Relaxed surfaces of MnO (P63mc)

Miller indices refer to the conventional cell with roughly a = 3.4 Å, c = 5.4 Å. A slab's termination, or an adsorbate's site, needn't be the most stable one. Unless it was free, the lattice is the bulk crystal's, which may come from another functional.

A (10-10) slab with OH added as an adsorbate (1 H, 16 Mn and 17 O atoms, net moment 1 μB), relaxed in r2SCAN+U with the first 10 atoms held:
34
Lattice="3.4116 5.4303 0 -3.4116 5.4303 0 0 0 23.903" pbc="T T F"
O 0 2.051 5.96
O 0 7.48 5.963
Mn 0.002 0.168 6.244
Mn 0 5.597 6.245
Mn -1.707 8.136 6.748
Mn 1.706 8.136 6.751
O -1.705 4.764 6.898
O 1.707 4.765 6.896
O -1.705 7.475 8.765
O 1.707 7.473 8.766
Mn -1.705 5.439 8.876
Mn 1.707 5.437 8.875
Mn 0.001 2.71 9.667
Mn 0.001 8.115 9.694
O 0.001 10.172 9.747
O 0.001 4.765 9.767
O 0.002 2.055 11.625
Mn -3.41 5.431 11.683
Mn 0 5.415 11.724
O 0.001 7.473 11.666
Mn -1.69 2.717 12.555
Mn 1.692 2.722 12.552
O -1.722 4.754 12.591
O 1.724 4.757 12.592
O -1.755 7.436 14.536
O 1.756 7.434 14.541
Mn -1.716 5.347 14.587
Mn 1.719 5.345 14.591
O 0 4.436 15.133
Mn 0 8.114 15.208
O 0.002 10.02 15.364
Mn 0.001 2.622 15.452
H 0.009 0.505 16.645
O 0.007 1.463 16.833

A (10-10) slab with O added as an adsorbate (16 Mn and 17 O atoms), relaxed in r2SCAN+U with the first 10 atoms held:
33
Lattice="3.4116 5.4303 0 -3.4116 5.4303 0 0 0 23.903" pbc="T T F"
O 0 2.051 5.96
O 0 7.48 5.963
Mn 0.002 0.168 6.244
Mn 0 5.597 6.245
Mn -1.707 8.136 6.748
Mn 1.706 8.136 6.751
O -1.705 4.764 6.898
O 1.707 4.765 6.896
O -1.705 7.475 8.765
O 1.707 7.473 8.766
Mn -1.701 5.44 8.876
Mn 1.704 5.438 8.875
Mn 0.001 2.691 9.692
Mn 0.001 8.133 9.676
O 0.001 4.749 9.763
O 0.001 10.191 9.757
O 0.001 7.483 11.631
O 0.001 2.054 11.663
Mn -3.41 5.427 11.699
Mn 0.001 5.428 11.701
O -1.708 4.757 12.602
O 1.711 4.757 12.6
Mn -1.698 8.137 12.58
Mn 1.7 8.137 12.58
O -1.56 7.461 14.547
O 1.561 7.461 14.546
Mn -1.655 5.414 14.556
Mn 1.658 5.414 14.554
O 0.002 4.407 15.111
Mn 0.001 8.515 15.258
Mn 0 2.22 15.427
O 0.001 10.457 15.419
O -0.001 3.865 16.517

A (10-10) slab with O2H added as an adsorbate (1 H, 16 Mn and 18 O atoms, net moment 1 μB), relaxed in r2SCAN+U with the first 10 atoms held:
35
Lattice="3.4116 5.4303 0 -3.4116 5.4303 0 0 0 23.903" pbc="T T F"
O 0 2.051 5.96
O 0 7.48 5.963
Mn 0.002 0.168 6.244
Mn 0 5.597 6.245
Mn -1.707 8.136 6.748
Mn 1.706 8.136 6.751
O -1.705 4.764 6.898
O 1.707 4.765 6.896
O -1.705 7.475 8.765
O 1.707 7.473 8.766
Mn -1.705 5.439 8.878
Mn 1.7 5.437 8.878
Mn 0.003 2.689 9.69
Mn 0 8.138 9.666
O -0.004 4.745 9.762
O -0.002 10.195 9.765
O -0.004 7.47 11.615
O 0.014 2.049 11.662
Mn -0.007 5.414 11.71
Mn 3.397 5.422 11.717
Mn 1.692 8.159 12.516
O 1.696 4.732 12.594
O -1.719 4.773 12.623
Mn -1.68 8.133 12.568
O 1.64 7.397 14.448
Mn 1.659 5.346 14.595
Mn -1.735 5.407 14.611
O -1.561 7.519 14.596
Mn -0.022 2.716 15.194
O -0.05 4.654 15.34
O -0.035 10.007 15.306
Mn 0.091 8.169 15.452
O 0.942 8.044 17.112
O -1.052 2.777 17.172
H -0.958 3.729 17.353

A (10-10) slab with O2H added as an adsorbate (1 H, 16 Mn and 18 O atoms, net moment 1 μB), relaxed in r2SCAN+U with the first 10 atoms held:
35
Lattice="3.4116 5.4303 0 -3.4116 5.4303 0 0 0 23.903" pbc="T T F"
O 0 2.051 5.96
O 0 7.48 5.963
Mn 0.002 0.168 6.244
Mn 0 5.597 6.245
Mn -1.707 8.136 6.748
Mn 1.706 8.136 6.751
O -1.705 4.764 6.898
O 1.707 4.765 6.896
O -1.705 7.475 8.765
O 1.707 7.473 8.766
Mn -1.712 5.439 8.875
Mn 1.706 5.437 8.875
Mn 0 2.709 9.665
Mn 0.003 8.113 9.696
O -0.004 4.765 9.761
O -0.003 10.169 9.751
O -0.011 2.04 11.616
Mn -0.023 5.422 11.714
O 0.024 7.482 11.675
Mn -0.005 10.844 11.694
Mn 1.688 2.724 12.512
Mn -1.67 2.706 12.587
O -1.723 4.734 12.592
O 1.694 4.766 12.586
O -1.793 7.415 14.453
Mn 1.699 5.321 14.588
Mn -1.783 5.354 14.598
O 1.826 7.424 14.621
Mn -0.034 8.04 15.104
O -0.046 4.463 15.167
O -0.042 9.936 15.262
Mn -0.001 2.668 15.51
O 0.245 1.42 16.92
O 1.155 2.505 17.297
H 0.686 2.941 18.024

A (10-10) slab with O2H added as an adsorbate (1 H, 16 Mn and 18 O atoms, net moment 1 μB), relaxed in r2SCAN+U with the first 10 atoms held:
35
Lattice="3.4116 5.4303 0 -3.4116 5.4303 0 0 0 23.903" pbc="T T F"
O 0 2.051 5.96
O 0 7.48 5.963
Mn 0.002 0.168 6.244
Mn 0 5.597 6.245
Mn -1.707 8.136 6.748
Mn 1.706 8.136 6.751
O -1.705 4.764 6.898
O 1.707 4.765 6.896
O -1.705 7.475 8.765
O 1.707 7.473 8.766
Mn -1.711 5.438 8.879
Mn 1.707 5.438 8.876
Mn 0 2.709 9.665
Mn 0.003 8.117 9.691
O -0.001 4.765 9.766
O -0.003 10.173 9.759
O 0.004 2.04 11.613
Mn -0.01 5.419 11.72
O 0.021 7.478 11.665
Mn -0.004 10.845 11.705
Mn 1.699 2.732 12.514
Mn -1.671 2.698 12.568
O -1.715 4.728 12.587
O 1.699 4.775 12.626
O -1.768 7.393 14.444
Mn -1.765 5.343 14.586
Mn 1.687 5.404 14.62
O 1.874 7.515 14.598
Mn -0.009 8.124 15.184
O -0.041 4.586 15.289
O -0.047 10.061 15.342
Mn 0.109 2.754 15.448
O 0.965 2.663 17.109
O -1.019 8.163 17.174
H -0.876 9.106 17.366

A (10-10) slab with O2H added as an adsorbate (1 H, 16 Mn and 18 O atoms, net moment 1 μB), relaxed in r2SCAN+U with the first 10 atoms held:
35
Lattice="3.4116 5.4303 0 -3.4116 5.4303 0 0 0 23.903" pbc="T T F"
O 0 2.051 5.96
O 0 7.48 5.963
Mn 0.002 0.168 6.244
Mn 0 5.597 6.245
Mn -1.707 8.136 6.748
Mn 1.706 8.136 6.751
O -1.705 4.764 6.898
O 1.707 4.765 6.896
O -1.705 7.475 8.765
O 1.707 7.473 8.766
Mn -1.694 5.439 8.877
Mn 1.716 5.436 8.883
Mn -0.004 2.682 9.692
Mn 0.004 8.144 9.659
O 0.007 4.74 9.757
O 0.016 10.199 9.779
O 0.021 7.475 11.607
O -0.051 2.034 11.659
Mn -3.358 5.408 11.744
Mn 0.009 5.421 11.7
Mn -1.707 8.141 12.45
O 1.722 4.745 12.563
Mn 1.666 8.151 12.597
O -1.655 4.753 12.67
O -1.694 7.456 14.404
Mn 1.759 5.281 14.554
O 1.565 7.352 14.573
Mn -1.583 5.352 14.714
Mn -0.055 2.546 15.14
O 0.071 9.877 15.188
O 0.113 4.441 15.381
Mn -0.11 8.055 15.418
O -0.684 6.763 16.63
H 0.383 5.281 16.79
O 0.404 6.147 17.297

A (10-10) slab (16 Mn and 16 O atoms), relaxed in r2SCAN+U with the first 10 atoms held:
32
Lattice="3.4116 5.4303 0 -3.4116 5.4303 0 0 0 23.903" pbc="T T F"
O 0 2.051 5.96
O 0 7.48 5.963
Mn 0.002 0.168 6.244
Mn 0 5.597 6.245
Mn -1.707 8.136 6.748
Mn 1.706 8.136 6.751
O -1.705 4.764 6.898
O 1.707 4.765 6.896
O -1.705 7.475 8.765
O 1.707 7.473 8.766
Mn -1.705 5.438 8.883
Mn 1.707 5.436 8.882
Mn 0.001 2.701 9.672
Mn 0.001 8.13 9.672
O 0.001 4.757 9.775
O 0.001 10.187 9.775
O 0.002 2.036 11.625
O 0.002 7.467 11.627
Mn 0.001 5.411 11.733
Mn 0.002 10.841 11.733
Mn -1.703 2.717 12.515
Mn 1.707 2.717 12.515
O -1.704 4.752 12.642
O 1.707 4.752 12.642
O -1.707 7.475 14.497
O 1.712 7.475 14.497
Mn -1.707 5.419 14.652
Mn 1.71 5.419 14.653
Mn 0.002 2.887 15.148
Mn 0.002 8.303 15.148
O 0.001 4.768 15.437
O 0.001 10.185 15.435
